Relaxed structures from a DFT study of P on Se's site in free-standing monolayer 2H-MoSe2

They can include metastable forms and reference structures, such as a clean host or a free molecule. Learned potentials proposed many of the starting structures, and made any amorphous part.

A slab (Mo36PSe71, charge +2, net moment 1 μB), relaxed in r2SCAN+rVV10:
108
Lattice="19.822 0 0 -9.911 17.1663 0 0 0 19" pbc="T T F"
Se -0.001 1.907 7.829
Se 3.328 1.898 7.844
Se 6.62 1.903 7.85
Se 9.909 1.907 7.846
Se 13.204 1.907 7.847
Se 16.497 1.894 7.841
Se -1.652 4.796 7.844
Se 1.656 4.792 7.845
Se 8.26 4.772 7.848
Se 11.564 4.768 7.846
Se -3.305 7.638 7.846
Se -0.001 7.639 7.85
Se 6.611 7.626 7.847
Se 9.909 7.627 7.845
Se 13.214 7.63 7.845
Se -4.958 10.488 7.844
Se -1.651 10.495 7.845
Se 1.655 10.491 7.844
Se 4.954 10.488 7.845
Se 8.261 10.489 7.844
Se 11.564 10.486 7.844
Se -6.598 13.344 7.844
Se -3.298 13.347 7.844
Se -0.002 13.35 7.843
Se 3.301 13.349 7.843
Se 6.602 13.34 7.846
Se 9.909 13.35 7.85
Se -8.235 16.197 7.842
Se -4.947 16.206 7.848
Se -1.647 16.213 7.844
Se 1.65 16.209 7.844
Se 4.944 16.206 7.848
Se 8.239 16.2 7.84
Se 4.954 4.767 7.853
Se 14.865 4.767 7.852
Se 3.308 7.64 7.851
Mo 9.914 -0.002 9.506
Mo 13.205 0.002 9.506
Mo 14.856 2.85 9.507
Mo 1.691 2.882 9.507
Mo 4.973 2.853 9.509
Mo 8.265 2.865 9.508
Mo 11.557 2.86 9.507
Mo 18.128 2.885 9.505
Mo -3.306 5.738 9.507
Mo 0.004 5.736 9.513
Mo 3.305 5.739 9.51
Mo 6.606 5.72 9.509
Mo 9.915 5.721 9.507
Mo 13.212 5.725 9.507
Mo -4.955 8.584 9.506
Mo -1.656 8.591 9.508
Mo 1.652 8.589 9.509
Mo 4.963 8.585 9.508
Mo 8.26 8.585 9.506
Mo 11.56 8.579 9.505
Mo -6.606 11.442 9.504
Mo -3.307 11.441 9.505
Mo 0.004 11.444 9.505
Mo 3.304 11.446 9.505
Mo 6.605 11.436 9.505
Mo 9.913 11.44 9.505
Mo -8.245 14.292 9.504
Mo -4.949 14.297 9.506
Mo -1.649 14.307 9.504
Mo 1.649 14.301 9.504
Mo 4.953 14.295 9.505
Mo 8.244 14.3 9.505
Mo 9.912 17.118 9.504
Mo -6.592 17.16 9.511
Mo -3.297 17.161 9.508
Mo 6.594 17.157 9.51
P -0.003 1.905 10.748
Se 3.334 1.897 11.167
Se 6.625 1.901 11.169
Se 9.91 1.905 11.168
Se 13.201 1.905 11.169
Se 16.492 1.893 11.167
Se -1.657 4.799 11.166
Se 1.659 4.796 11.169
Se 4.958 4.769 11.168
Se 8.263 4.772 11.168
Se 11.563 4.767 11.168
Se 14.861 4.769 11.164
Se -3.307 7.642 11.17
Se -0.002 7.647 11.171
Se 3.309 7.646 11.17
Se 6.612 7.629 11.168
Se 9.909 7.628 11.166
Se 13.213 7.632 11.166
Se -4.958 10.489 11.166
Se -1.651 10.498 11.166
Se 1.654 10.495 11.168
Se 4.954 10.49 11.167
Se 8.261 10.49 11.166
Se 11.564 10.486 11.165
Se -6.596 13.341 11.168
Se -3.297 13.347 11.165
Se 6.599 13.338 11.167
Se 9.909 13.346 11.162
Se -0.001 13.35 11.165
Se 3.3 13.35 11.166
Se -8.234 16.19 11.163
Se -4.941 16.201 11.17
Se -1.645 16.21 11.167
Se 1.649 16.207 11.166
Se 4.938 16.201 11.166
Se 8.236 16.195 11.166

A slab (Mo36PSe71, charge +1, net moment 2 μB), relaxed in r2SCAN+rVV10:
108
Lattice="19.822 0 0 -9.911 17.1663 0 0 0 19" pbc="T T F"
Se -0.001 1.906 7.817
Se 16.508 1.894 7.848
Se -1.648 4.789 7.844
Se 1.651 4.785 7.85
Se -8.238 16.205 7.849
Se 8.244 16.208 7.85
Se 3.319 1.898 7.851
Se 6.614 1.904 7.864
Se 9.909 1.906 7.863
Se 13.211 1.907 7.86
Se 4.952 4.765 7.866
Se 8.258 4.769 7.864
Se 11.564 4.767 7.862
Se 14.867 4.766 7.859
Se -3.302 7.633 7.86
Se 0 7.638 7.858
Se 3.305 7.636 7.862
Se 6.609 7.627 7.864
Se 9.908 7.627 7.863
Se 13.214 7.631 7.861
Se -4.957 10.489 7.863
Se -1.652 10.495 7.86
Se 1.655 10.492 7.861
Se 4.955 10.489 7.862
Se 8.26 10.491 7.862
Se 11.564 10.489 7.863
Se -3.3 13.349 7.862
Se 6.607 13.347 7.86
Se -6.604 13.351 7.863
Se -0.002 13.35 7.861
Se 3.303 13.352 7.86
Se 9.91 13.352 7.861
Se -4.949 16.207 7.862
Se -1.65 16.213 7.863
Se 1.651 16.21 7.861
Se 4.946 16.205 7.856
Mo 13.213 0 9.519
Mo -1.656 2.87 9.497
Mo 1.655 2.863 9.499
Mo 4.96 2.853 9.52
Mo 8.26 2.862 9.523
Mo 11.561 2.859 9.521
Mo 14.868 2.855 9.514
Mo -3.301 5.723 9.514
Mo 0 5.73 9.515
Mo 3.299 5.73 9.518
Mo 6.604 5.72 9.522
Mo 9.913 5.719 9.521
Mo 13.217 5.723 9.519
Mo -4.953 8.581 9.52
Mo -1.651 8.59 9.519
Mo 1.651 8.586 9.52
Mo 4.958 8.583 9.522
Mo 8.259 8.585 9.521
Mo 11.56 8.581 9.521
Mo -6.607 11.446 9.522
Mo -3.305 11.443 9.521
Mo 0.002 11.443 9.52
Mo 3.305 11.447 9.52
Mo 6.606 11.442 9.521
Mo 9.913 11.445 9.52
Mo -8.257 14.306 9.517
Mo -4.95 14.302 9.522
Mo -1.651 14.306 9.521
Mo 1.649 14.303 9.519
Mo 4.957 14.302 9.519
Mo 8.256 14.308 9.516
Mo -9.905 17.159 9.499
Mo -6.6 17.164 9.519
Mo -3.302 17.164 9.523
Mo 0.003 17.164 9.521
Mo 6.595 17.158 9.514
P -0.007 1.906 10.9
Se 3.298 1.904 11.174
Se 6.61 1.904 11.183
Se 9.911 1.906 11.181
Se 13.216 1.907 11.177
Se 16.525 1.9 11.168
Se -1.645 4.771 11.172
Se 1.645 4.767 11.171
Se 4.949 4.765 11.177
Se 8.259 4.77 11.181
Se 11.567 4.767 11.179
Se 14.87 4.764 11.174
Se -3.3 7.628 11.177
Se -0.001 7.634 11.178
Se 3.303 7.634 11.18
Se 6.609 7.628 11.181
Se 9.909 7.627 11.18
Se 13.215 7.63 11.178
Se -4.957 10.488 11.179
Se -1.651 10.494 11.18
Se 1.654 10.492 11.18
Se 4.955 10.49 11.18
Se 8.26 10.493 11.18
Se 11.564 10.489 11.179
Se -3.3 13.349 11.181
Se -0.001 13.35 11.179
Se -6.607 13.354 11.179
Se 3.304 13.353 11.179
Se 6.609 13.351 11.178
Se 9.909 13.355 11.177
Se -8.254 16.218 11.174
Se -4.953 16.209 11.181
Se -1.649 16.213 11.181
Se 1.654 16.21 11.179
Se 4.95 16.208 11.178
Se 8.257 16.221 11.169

A slab (Mo36PSe71, charge +1), relaxed in r2SCAN+rVV10:
108
Lattice="19.822 0 0 -9.911 17.1663 0 0 0 19" pbc="T T F"
Se 0.002 1.907 7.823
Se 3.33 1.895 7.85
Se 13.201 1.905 7.846
Se 16.495 1.895 7.838
Se -1.653 4.795 7.838
Se 1.655 4.794 7.846
Se 11.56 4.771 7.849
Se -3.308 7.642 7.847
Se 0.001 7.643 7.847
Se 3.309 7.639 7.849
Se 13.211 7.63 7.849
Se -1.654 10.496 7.847
Se 1.653 10.495 7.845
Se 4.958 10.487 7.847
Se 8.262 10.486 7.849
Se 3.3 13.348 7.844
Se 6.601 13.34 7.846
Se -0.002 13.352 7.848
Se -8.233 16.198 7.848
Se 1.645 16.211 7.846
Se 4.944 16.205 7.845
Se 8.24 16.197 7.841
Se 6.619 1.904 7.857
Se 9.908 1.908 7.852
Se 4.957 4.766 7.859
Se 8.26 4.77 7.854
Se 14.864 4.77 7.85
Se 6.611 7.626 7.851
Se 9.911 7.628 7.852
Se -4.958 10.491 7.851
Se 11.561 10.488 7.852
Se -6.598 13.343 7.855
Se -3.302 13.35 7.852
Se 9.913 13.35 7.855
Se -4.944 16.207 7.859
Se -1.651 16.211 7.853
Mo 6.615 -0.001 9.517
Mo 9.911 0 9.51
Mo 1.688 2.882 9.507
Mo 4.972 2.853 9.515
Mo 8.263 2.863 9.514
Mo 11.559 2.863 9.507
Mo 14.852 2.852 9.502
Mo 18.132 2.883 9.499
Mo -3.304 5.739 9.502
Mo -0.001 5.738 9.508
Mo 3.305 5.74 9.51
Mo 6.609 5.723 9.514
Mo 9.911 5.722 9.511
Mo 13.212 5.723 9.507
Mo -1.654 8.591 9.505
Mo 1.656 8.591 9.506
Mo 4.96 8.584 9.508
Mo 8.26 8.582 9.51
Mo 11.562 8.582 9.51
Mo 14.862 8.585 9.507
Mo -3.304 11.444 9.509
Mo 0.001 11.445 9.505
Mo 3.305 11.443 9.504
Mo 6.608 11.438 9.506
Mo 9.91 11.441 9.51
Mo 13.214 11.44 9.512
Mo -8.245 14.295 9.511
Mo -4.95 14.298 9.516
Mo -1.651 14.304 9.51
Mo 1.651 14.304 9.504
Mo 4.952 14.297 9.502
Mo 8.245 14.295 9.505
Mo 9.912 17.124 9.504
Mo -6.594 17.159 9.518
Mo 3.295 17.164 9.504
Mo 6.594 17.157 9.505
P -0.004 1.908 10.751
Se 3.331 1.899 11.17
Se 6.624 1.904 11.177
Se 9.914 1.908 11.169
Se 13.202 1.903 11.165
Se 16.49 1.895 11.159
Se -1.657 4.798 11.16
Se 1.654 4.8 11.163
Se 4.958 4.772 11.17
Se 8.262 4.771 11.171
Se 11.563 4.769 11.167
Se 14.864 4.769 11.16
Se -3.307 7.642 11.165
Se 0 7.648 11.166
Se 3.308 7.646 11.168
Se 6.61 7.631 11.169
Se 9.911 7.629 11.168
Se 13.213 7.629 11.167
Se -4.956 10.488 11.168
Se -1.65 10.494 11.166
Se 1.653 10.496 11.165
Se 4.957 10.49 11.165
Se 8.259 10.487 11.168
Se 11.561 10.487 11.169
Se -6.598 13.339 11.173
Se -3.298 13.346 11.172
Se 3.301 13.348 11.163
Se 6.597 13.34 11.165
Se 9.908 13.347 11.166
Se 0.003 13.35 11.165
Se -8.239 16.193 11.167
Se -4.94 16.203 11.177
Se -1.645 16.208 11.172
Se 1.65 16.209 11.165
Se 4.941 16.202 11.163
Se 8.234 16.194 11.16

A slab (Mo36PSe71, net moment 1 μB), relaxed in r2SCAN+rVV10:
108
Lattice="19.822 0 0 -9.911 17.1663 0 0 0 19" pbc="T T F"
Se 0 1.907 7.813
Se 3.32 1.895 7.848
Se -1.649 4.788 7.849
Se 1.649 4.789 7.849
Se -8.241 16.204 7.849
Se 6.615 1.904 7.866
Se 9.912 1.906 7.871
Se 13.209 1.904 7.868
Se 16.503 1.894 7.85
Se 4.955 4.768 7.865
Se 8.26 4.768 7.87
Se 11.563 4.768 7.871
Se 14.868 4.768 7.867
Se -3.304 7.636 7.868
Se 0 7.642 7.864
Se 3.305 7.637 7.867
Se 6.608 7.63 7.87
Se 9.911 7.629 7.871
Se 13.215 7.629 7.871
Se -4.954 10.49 7.871
Se -1.651 10.494 7.871
Se 1.653 10.495 7.871
Se 4.955 10.491 7.872
Se 8.259 10.49 7.87
Se 11.563 10.49 7.87
Se -6.601 13.346 7.867
Se -3.299 13.349 7.87
Se 3.301 13.349 7.871
Se 6.602 13.347 7.868
Se 0.001 13.351 7.872
Se 9.911 13.352 7.866
Se -4.944 16.206 7.862
Se -1.648 16.21 7.87
Se 1.649 16.21 7.871
Se 4.945 16.205 7.865
Se 8.24 16.203 7.85
Mo 9.911 -0.001 9.529
Mo 1.657 2.864 9.494
Mo 4.958 2.856 9.516
Mo 8.26 2.86 9.527
Mo 11.563 2.86 9.528
Mo 14.865 2.856 9.519
Mo 18.166 2.863 9.495
Mo -3.3 5.726 9.518
Mo 0 5.733 9.516
Mo 3.301 5.726 9.517
Mo 6.606 5.721 9.525
Mo 9.911 5.721 9.528
Mo 13.216 5.721 9.526
Mo -4.955 8.583 9.528
Mo -1.651 8.587 9.526
Mo 1.653 8.588 9.526
Mo 4.956 8.584 9.528
Mo 8.26 8.583 9.528
Mo 11.563 8.583 9.528
Mo -6.607 11.443 9.527
Mo -3.302 11.444 9.529
Mo 0.001 11.445 9.53
Mo 3.304 11.444 9.53
Mo 6.607 11.443 9.528
Mo 9.911 11.445 9.526
Mo -8.253 14.306 9.517
Mo -4.951 14.303 9.525
Mo -1.651 14.304 9.529
Mo 1.652 14.304 9.53
Mo 4.953 14.302 9.527
Mo 8.254 14.305 9.519
Mo -6.598 17.161 9.514
Mo -3.3 17.164 9.524
Mo 3.3 17.164 9.527
Mo 6.599 17.161 9.516
Mo 9.911 17.16 9.494
P 0 1.906 10.894
Se 3.299 1.902 11.166
Se 6.605 1.906 11.181
Se 9.911 1.908 11.185
Se 13.217 1.906 11.182
Se 16.525 1.901 11.169
Se -1.643 4.765 11.169
Se 1.644 4.766 11.168
Se 4.95 4.764 11.176
Se 8.257 4.768 11.184
Se 11.565 4.768 11.184
Se 14.873 4.765 11.177
Se -3.301 7.628 11.182
Se 0.001 7.632 11.182
Se 3.303 7.628 11.182
Se 6.607 7.627 11.184
Se 9.911 7.629 11.185
Se 13.216 7.628 11.184
Se -4.955 10.49 11.185
Se -1.651 10.491 11.186
Se 1.652 10.491 11.187
Se 4.957 10.49 11.186
Se 8.261 10.491 11.185
Se 11.562 10.492 11.184
Se -6.607 13.353 11.181
Se -3.303 13.351 11.186
Se 0 13.351 11.187
Se 3.304 13.351 11.187
Se 6.608 13.353 11.183
Se 9.912 13.358 11.177
Se -8.257 16.221 11.166
Se -4.953 16.211 11.18
Se -1.652 16.212 11.186
Se 1.651 16.212 11.187
Se 4.953 16.211 11.182
Se 8.258 16.22 11.168

A slab (Mo36PSe71, charge +1), relaxed in HSE06:
108
Lattice="19.6876 0 0 -9.8438 17.05 0 0 0 19" pbc="T T F"
Se 3.322 1.886 7.836
Se 16.366 1.886 7.836
Se -1.654 4.776 7.836
Se 1.654 4.776 7.836
Se -8.176 16.072 7.836
Se 8.175 16.072 7.836
Se 0 1.895 7.879
Se 6.58 1.892 7.854
Se 9.844 1.895 7.857
Se 13.107 1.892 7.854
Se 4.927 4.739 7.863
Se 8.206 4.739 7.856
Se 11.482 4.739 7.856
Se 14.76 4.739 7.863
Se -3.288 7.594 7.854
Se 0 7.587 7.862
Se 3.288 7.594 7.854
Se 6.566 7.579 7.856
Se 9.844 7.578 7.857
Se 13.122 7.579 7.856
Se -4.922 10.419 7.857
Se -1.641 10.424 7.856
Se 1.641 10.424 7.856
Se 4.922 10.42 7.858
Se 8.204 10.416 7.856
Se 11.484 10.416 7.856
Se -6.552 13.247 7.854
Se 6.552 13.247 7.854
Se -3.278 13.259 7.856
Se 0 13.261 7.858
Se 3.278 13.259 7.856
Se 9.844 13.255 7.863
Se -4.914 16.098 7.862
Se -1.637 16.101 7.856
Se 1.637 16.101 7.856
Se 4.914 16.098 7.862
Mo 3.281 0 9.506
Mo 6.572 0.002 9.509
Mo 9.844 -0.001 9.509
Mo 13.116 0.002 9.509
Mo 16.406 0 9.507
Mo 4.943 2.83 9.506
Mo 8.208 2.844 9.509
Mo 11.48 2.844 9.509
Mo 14.745 2.83 9.506
Mo 1.73 2.894 9.492
Mo 17.957 2.893 9.492
Mo -3.282 5.707 9.506
Mo 0 5.684 9.507
Mo 3.282 5.707 9.506
Mo 6.569 5.687 9.509
Mo 9.844 5.684 9.508
Mo 13.119 5.687 9.509
Mo -1.647 8.532 9.509
Mo 1.647 8.532 9.509
Mo 4.926 8.528 9.509
Mo 8.203 8.525 9.508
Mo 11.484 8.525 9.508
Mo 14.761 8.528 9.509
Mo -3.281 11.367 9.509
Mo 0 11.367 9.509
Mo 3.28 11.367 9.509
Mo 6.562 11.362 9.509
Mo 9.844 11.36 9.509
Mo 13.125 11.362 9.509
Mo -8.183 14.196 9.506
Mo -4.919 14.199 9.509
Mo -1.641 14.208 9.509
Mo 1.64 14.208 9.509
Mo 4.919 14.199 9.509
Mo 8.183 14.196 9.506
Mo 9.844 16.947 9.492
P 0 1.895 10.612
Se 3.316 1.887 11.162
Se 6.58 1.892 11.164
Se 9.844 1.895 11.161
Se 13.108 1.892 11.164
Se 16.371 1.887 11.162
Se 4.929 4.74 11.153
Se 8.206 4.739 11.161
Se 11.481 4.739 11.161
Se 14.759 4.74 11.153
Se -1.652 4.77 11.162
Se 1.652 4.77 11.162
Se -3.288 7.594 11.164
Se 0 7.587 11.155
Se 3.288 7.594 11.164
Se 6.566 7.579 11.161
Se 9.844 7.578 11.159
Se 13.121 7.579 11.161
Se -4.922 10.42 11.16
Se -1.641 10.424 11.162
Se 1.64 10.424 11.162
Se 4.922 10.419 11.161
Se 8.204 10.416 11.161
Se 11.484 10.416 11.161
Se -6.552 13.248 11.164
Se 6.552 13.248 11.164
Se -3.278 13.259 11.162
Se 0 13.261 11.159
Se 3.278 13.259 11.162
Se 9.844 13.253 11.153
Se -8.179 16.076 11.162
Se -4.914 16.098 11.155
Se -1.638 16.101 11.162
Se 1.637 16.101 11.162
Se 4.914 16.098 11.155
Se 8.179 16.076 11.162

A slab (Mo36PSe71, charge -1), relaxed in r2SCAN+rVV10:
108
Lattice="19.822 0 0 -9.911 17.1663 0 0 0 19" pbc="T T F"
Se 0.001 1.907 7.793
Se 3.312 1.897 7.855
Se 6.611 1.903 7.882
Se 9.912 1.905 7.891
Se 13.212 1.903 7.883
Se 16.511 1.897 7.856
Se -1.646 4.78 7.856
Se 1.647 4.78 7.856
Se 4.955 4.768 7.877
Se 8.26 4.766 7.891
Se 11.563 4.766 7.891
Se 14.867 4.768 7.877
Se -3.301 7.634 7.883
Se 0.001 7.641 7.876
Se 3.303 7.634 7.883
Se 6.607 7.63 7.891
Se 9.911 7.629 7.893
Se 13.216 7.63 7.891
Se -4.953 10.491 7.891
Se -1.65 10.495 7.89
Se 1.652 10.495 7.89
Se 4.954 10.491 7.891
Se 8.258 10.491 7.89
Se 11.565 10.491 7.891
Se -6.601 13.35 7.883
Se -3.299 13.349 7.89
Se 3.3 13.35 7.89
Se 0 13.351 7.893
Se 6.603 13.35 7.883
Se 9.912 13.352 7.877
Se -8.246 16.211 7.856
Se -4.945 16.206 7.875
Se -1.648 16.209 7.89
Se 1.648 16.209 7.89
Se 4.946 16.206 7.876
Se 8.246 16.21 7.856
Mo 0.001 0.036 9.487
Mo -1.619 2.842 9.488
Mo 1.62 2.842 9.488
Mo 4.95 2.858 9.526
Mo 8.258 2.857 9.545
Mo 11.565 2.857 9.545
Mo 14.873 2.858 9.527
Mo -3.298 5.718 9.527
Mo 0 5.727 9.519
Mo 3.299 5.717 9.527
Mo 6.604 5.719 9.542
Mo 9.911 5.72 9.548
Mo 13.219 5.719 9.542
Mo -4.951 8.582 9.545
Mo -1.649 8.584 9.541
Mo 1.65 8.585 9.541
Mo 4.952 8.583 9.546
Mo 8.259 8.584 9.548
Mo 11.564 8.583 9.548
Mo -6.605 11.447 9.545
Mo -3.302 11.444 9.548
Mo 0.001 11.445 9.549
Mo 3.303 11.445 9.549
Mo 6.606 11.447 9.546
Mo 9.911 11.449 9.542
Mo -8.259 14.312 9.526
Mo -4.952 14.306 9.54
Mo -1.65 14.304 9.549
Mo 1.651 14.304 9.549
Mo 4.953 14.306 9.541
Mo 8.26 14.311 9.527
Mo -6.602 17.164 9.518
Mo -3.303 17.163 9.54
Mo 0 17.164 9.548
Mo 3.304 17.163 9.541
Mo 6.603 17.163 9.519
P 0 1.906 11.053
Se 3.264 1.909 11.168
Se 6.592 1.906 11.194
Se 9.911 1.907 11.203
Se 13.231 1.906 11.194
Se 16.559 1.909 11.168
Se -1.633 4.732 11.168
Se 1.633 4.732 11.168
Se 4.94 4.759 11.187
Se 8.254 4.765 11.201
Se 11.569 4.765 11.201
Se 14.883 4.759 11.188
Se -3.295 7.616 11.195
Se 0.001 7.618 11.192
Se 3.296 7.616 11.194
Se 6.603 7.626 11.202
Se 9.911 7.629 11.205
Se 13.22 7.626 11.202
Se -4.955 10.49 11.203
Se -1.651 10.486 11.204
Se 1.652 10.487 11.204
Se 4.956 10.49 11.203
Se 8.26 10.496 11.202
Se 11.563 10.496 11.201
Se -6.614 13.365 11.194
Se -3.306 13.353 11.203
Se 0 13.351 11.207
Se 3.307 13.354 11.204
Se 6.615 13.365 11.194
Se 9.912 13.37 11.187
Se -8.28 16.247 11.167
Se -4.965 16.218 11.191
Se -1.655 16.214 11.203
Se 1.655 16.214 11.203
Se 4.966 16.218 11.191
Se 8.281 16.246 11.168

A slab (Mo36PSe71, charge -1), relaxed in HSE06:
108
Lattice="19.6876 0 0 -9.8438 17.05 0 0 0 19" pbc="T T F"
Se 0 1.894 7.803
Se 3.29 1.884 7.862
Se 6.565 1.891 7.889
Se 9.844 1.892 7.897
Se 13.123 1.891 7.889
Se 16.398 1.883 7.862
Se -1.636 4.749 7.862
Se 1.636 4.749 7.862
Se 4.921 4.736 7.884
Se 8.203 4.734 7.897
Se 11.485 4.734 7.897
Se 14.766 4.736 7.884
Se -3.279 7.581 7.889
Se 0 7.589 7.882
Se 3.28 7.582 7.889
Se 6.561 7.579 7.897
Se 9.844 7.578 7.899
Se 13.127 7.578 7.897
Se -4.92 10.42 7.897
Se -1.64 10.423 7.895
Se 1.64 10.423 7.895
Se 4.92 10.42 7.897
Se 8.202 10.42 7.897
Se 11.486 10.42 7.897
Se -6.558 13.26 7.889
Se -3.277 13.259 7.895
Se 0 13.261 7.898
Se 3.278 13.26 7.895
Se 6.559 13.26 7.889
Se 9.844 13.262 7.884
Se -8.189 16.101 7.862
Se -4.912 16.097 7.882
Se -1.638 16.1 7.895
Se 1.637 16.1 7.895
Se 4.912 16.097 7.882
Se 8.19 16.1 7.862
Mo 0 0.034 9.486
Mo -1.612 2.825 9.486
Mo 1.611 2.824 9.486
Mo 4.915 2.839 9.527
Mo 8.201 2.839 9.544
Mo 11.487 2.839 9.544
Mo 14.772 2.839 9.527
Mo -3.276 5.679 9.527
Mo 0 5.688 9.519
Mo 3.276 5.679 9.527
Mo 6.559 5.681 9.541
Mo 9.844 5.682 9.547
Mo 13.129 5.681 9.541
Mo -4.918 8.524 9.544
Mo -1.638 8.526 9.54
Mo 1.638 8.526 9.54
Mo 4.919 8.525 9.544
Mo 8.202 8.526 9.547
Mo 11.486 8.525 9.547
Mo -6.561 11.369 9.544
Mo -3.28 11.367 9.546
Mo 0 11.368 9.547
Mo 3.28 11.367 9.546
Mo 6.561 11.37 9.544
Mo 9.844 11.371 9.541
Mo -8.204 14.215 9.527
Mo -4.919 14.209 9.54
Mo -1.639 14.207 9.547
Mo 1.64 14.207 9.547
Mo 4.919 14.209 9.539
Mo 8.205 14.215 9.527
Mo -6.558 17.048 9.519
Mo -3.281 17.047 9.54
Mo 0 17.048 9.546
Mo 3.281 17.047 9.539
Mo 6.559 17.047 9.518
P 0 1.894 11.049
Se 3.239 1.896 11.161
Se 6.547 1.894 11.186
Se 9.844 1.894 11.194
Se 13.141 1.894 11.186
Se 16.449 1.896 11.161
Se -1.621 4.699 11.161
Se 1.621 4.699 11.161
Se 4.906 4.727 11.18
Se 8.198 4.734 11.193
Se 11.49 4.733 11.193
Se 14.781 4.727 11.18
Se -3.273 7.564 11.187
Se 0 7.566 11.184
Se 3.273 7.565 11.186
Se 6.558 7.574 11.193
Se 9.844 7.578 11.196
Se 13.13 7.574 11.193
Se -4.921 10.419 11.194
Se -1.64 10.416 11.195
Se 1.64 10.416 11.195
Se 4.922 10.42 11.194
Se 8.204 10.425 11.193
Se 11.484 10.425 11.193
Se -6.57 13.274 11.186
Se -3.284 13.263 11.194
Se 0 13.261 11.197
Se 3.284 13.263 11.194
Se 6.57 13.275 11.186
Se 9.844 13.279 11.18
Se -8.225 16.138 11.161
Se -4.932 16.109 11.183
Se -1.644 16.104 11.194
Se 1.644 16.104 11.194
Se 4.932 16.108 11.183
Se 8.226 16.138 11.161

A slab (Mo36PSe71, charge -2, net moment 1 μB), relaxed in r2SCAN+rVV10:
108
Lattice="19.822 0 0 -9.911 17.1663 0 0 0 19" pbc="T T F"
Se 0 1.906 7.795
Se 3.31 1.897 7.858
Se 6.61 1.903 7.885
Se 9.913 1.906 7.894
Se 13.212 1.904 7.885
Se 16.512 1.897 7.859
Se -1.647 4.779 7.858
Se 1.645 4.778 7.859
Se 4.954 4.767 7.879
Se 8.258 4.766 7.895
Se 11.564 4.766 7.894
Se 14.869 4.767 7.881
Se -3.301 7.632 7.886
Se 0.001 7.64 7.879
Se 3.301 7.633 7.886
Se 6.605 7.629 7.895
Se 9.911 7.629 7.897
Se 13.216 7.63 7.894
Se -4.954 10.49 7.895
Se -1.652 10.494 7.893
Se 1.652 10.493 7.894
Se 4.955 10.492 7.895
Se 8.257 10.492 7.894
Se 11.564 10.49 7.894
Se -3.3 13.349 7.893
Se 6.603 13.35 7.885
Se -6.603 13.352 7.886
Se 0 13.351 7.896
Se 3.3 13.35 7.894
Se 9.911 13.353 7.88
Se -8.248 16.211 7.857
Se -4.946 16.207 7.877
Se -1.649 16.21 7.893
Se 1.649 16.209 7.894
Se 4.947 16.207 7.88
Se 8.247 16.212 7.859
Mo 0.001 0.038 9.489
Mo 9.912 -0.001 9.549
Mo 13.215 0 9.542
Mo 16.516 -0.001 9.521
Mo -1.617 2.841 9.49
Mo 1.616 2.84 9.489
Mo 4.947 2.858 9.527
Mo 8.256 2.856 9.546
Mo 11.567 2.857 9.547
Mo 14.874 2.855 9.528
Mo -3.295 5.716 9.528
Mo -0.002 5.725 9.52
Mo 3.297 5.716 9.527
Mo 6.601 5.718 9.543
Mo 9.911 5.721 9.549
Mo 13.221 5.719 9.543
Mo -4.951 8.579 9.547
Mo -1.648 8.582 9.542
Mo 1.65 8.582 9.542
Mo 4.95 8.582 9.547
Mo 8.258 8.583 9.549
Mo 11.564 8.583 9.549
Mo -6.608 11.449 9.546
Mo -3.303 11.444 9.549
Mo 3.304 11.445 9.55
Mo 6.607 11.449 9.547
Mo 9.912 11.45 9.543
Mo -8.26 14.315 9.527
Mo -4.954 14.308 9.541
Mo -1.651 14.303 9.55
Mo 4.956 14.305 9.542
Mo 8.259 14.313 9.528
Mo -6.606 17.163 9.519
Mo -3.305 17.164 9.541
Mo -0.001 11.445 9.55
Mo 1.651 14.304 9.55
P -0.001 1.906 11.054
Se 3.262 1.908 11.166
Se 6.59 1.906 11.193
Se 9.912 1.908 11.202
Se 13.231 1.907 11.195
Se 16.56 1.909 11.168
Se -1.633 4.731 11.169
Se 1.632 4.73 11.167
Se 4.939 4.758 11.187
Se 8.252 4.765 11.199
Se 11.569 4.765 11.2
Se 14.884 4.758 11.187
Se -3.295 7.614 11.193
Se 0.001 7.617 11.191
Se 3.295 7.614 11.193
Se 6.602 7.624 11.199
Se 9.911 7.629 11.203
Se 13.219 7.625 11.2
Se -4.956 10.49 11.201
Se -1.652 10.486 11.202
Se 1.652 10.485 11.202
Se 4.957 10.491 11.202
Se 8.26 10.497 11.2
Se 11.562 10.496 11.2
Se -6.616 13.367 11.192
Se -3.308 13.353 11.202
Se 0 13.351 11.205
Se 3.307 13.354 11.202
Se 6.616 13.365 11.195
Se 9.912 13.371 11.186
Se -8.281 16.247 11.167
Se -4.966 16.219 11.19
Se -1.657 16.214 11.201
Se 1.655 16.213 11.202
Se 4.967 16.219 11.19
Se 8.282 16.247 11.168
